Relaxed structures: Al0.375Ga0.625As0.125Sb0.875/Al0.0625Ga0.9375Sb on In0.0625Ga0.9375Sb(001)

Each layer is strained to the substrate's lattice, and an alloy is one quasirandom cell.

Bulk Al0.375Ga0.625As0.125Sb0.875, strained in its (001) plane (6 Al, 2 As, 10 Ga and 14 Sb atoms), relaxed in r2SCAN+rVV10:
32
Lattice="8.6762 0 0 0 8.6762 0 0 0 12.0266" pbc="T T T"
Ga 4.439 4.345 0.832
Al 8.555 4.343 0.843
Al 8.557 8.672 0.845
Al 4.458 8.674 0.851
Sb 2.177 4.342 2.247
As 6.495 4.341 2.258
Sb 2.169 8.673 2.252
As 6.508 8.674 2.271
Ga 6.501 2.178 3.62
Ga 6.501 6.499 3.618
Ga 2.174 2.173 3.752
Ga 2.174 6.504 3.754
Sb 4.363 2.17 5.215
Sb 8.65 2.179 5.202
Sb 4.364 6.507 5.209
Sb 8.649 6.498 5.195
Ga 4.352 4.344 6.732
Ga 8.665 4.344 6.726
Ga 4.353 8.671 6.733
Al 8.666 8.67 6.731
Sb 2.17 4.344 8.258
Sb 6.509 4.345 8.25
Sb 2.181 8.668 8.27
Sb 6.5 8.668 8.262
Al 2.174 2.172 9.825
Al 6.505 2.172 9.773
Ga 2.175 6.501 9.818
Ga 6.505 6.5 9.764
Sb 4.374 2.175 11.343
Sb 8.644 2.169 11.336
Sb 4.377 6.503 11.324
Sb 8.641 6.507 11.317

A superlattice of the two layers (11 Al, 4 As, 37 Ga and 44 Sb atoms), relaxed in r2SCAN:
96
Lattice="8.6762 0 0 0 8.6762 0 0 0 36.3216" pbc="T T T"
Al 4.463 0.001 0.811
Al 8.55 0.001 0.803
Ga 4.448 4.337 0.793
Al 8.55 4.338 0.801
Sb 2.167 0.002 2.21
As 6.507 0.001 2.238
Sb 2.175 4.337 2.206
As 6.497 4.337 2.228
Ga 6.501 2.177 3.599
Ga 6.501 6.499 3.591
Ga 2.173 2.173 3.72
Ga 2.173 6.503 3.713
Sb 4.359 2.169 5.193
Sb 8.652 2.178 5.181
Sb 4.359 6.507 5.182
Sb 8.651 6.498 5.17
Ga 4.35 4.344 6.714
Ga 8.664 4.345 6.708
Ga 4.351 8.67 6.716
Al 8.665 8.669 6.712
Sb 2.168 4.342 8.246
Sb 6.508 4.343 8.237
Sb 6.5 8.667 8.247
Sb 2.178 8.668 8.257
Al 2.173 2.17 9.815
Al 6.505 2.171 9.765
Ga 2.174 6.5 9.806
Ga 6.505 6.5 9.755
Sb 4.371 2.172 11.335
Sb 8.645 2.168 11.331
Sb 4.374 6.504 11.317
Sb 8.643 6.507 11.312
Ga 4.441 4.344 12.853
Al 8.559 4.343 12.867
Al 4.455 8.672 12.875
Al 8.559 8.67 12.87
Sb 2.178 4.343 14.281
As 6.497 4.342 14.28
Sb 2.169 8.671 14.287
As 6.508 8.672 14.292
Ga 6.501 2.177 15.643
Ga 6.501 6.499 15.647
Ga 2.175 2.173 15.788
Ga 2.175 6.502 15.797
Sb 4.372 2.169 17.248
Sb 8.641 2.181 17.234
Sb 8.64 6.496 17.239
Sb 4.373 6.507 17.253
Ga 4.366 0.001 18.778
Al 8.651 0.001 18.767
Ga 4.365 4.337 18.776
Ga 8.65 4.338 18.772
Sb 2.177 0.001 20.282
Sb 6.503 0.002 20.333
Sb 2.169 4.338 20.276
Sb 6.508 4.338 20.327
Ga 2.172 2.171 21.817
Ga 6.505 2.172 21.849
Ga 2.172 6.506 21.816
Ga 6.505 6.506 21.847
Sb 0.007 2.169 23.357
Sb 4.332 2.172 23.36
Sb 0.007 6.508 23.356
Sb 4.332 6.506 23.359
Ga 0.003 0.001 24.885
Ga 4.335 0.001 24.886
Ga 0.003 4.339 24.884
Ga 4.335 4.339 24.885
Sb 2.169 0.001 26.411
Sb 6.507 0.001 26.413
Sb 2.171 4.339 26.408
Sb 6.505 4.339 26.409
Ga 2.171 2.173 27.931
Ga 6.505 2.173 27.942
Ga 2.171 6.505 27.931
Ga 6.505 6.505 27.942
Sb 0.008 2.176 29.46
Sb 4.33 2.169 29.467
Sb 0.008 6.501 29.46
Sb 4.33 6.508 29.467
Al 0.012 0.001 31
Ga 4.327 0.001 30.998
Ga 0.011 4.339 30.991
Ga 4.327 4.339 30.993
Sb 6.498 0 32.503
Sb 2.169 4.339 32.549
Sb 6.507 4.339 32.491
Sb 2.179 0 32.563
Ga 6.502 2.176 34.012
Ga 6.502 6.502 34.013
Ga 2.174 2.175 34.097
Ga 2.174 6.502 34.097
Sb 4.382 2.175 35.588
Sb 8.632 2.17 35.58
Sb 4.382 6.502 35.589
Sb 8.632 6.507 35.581
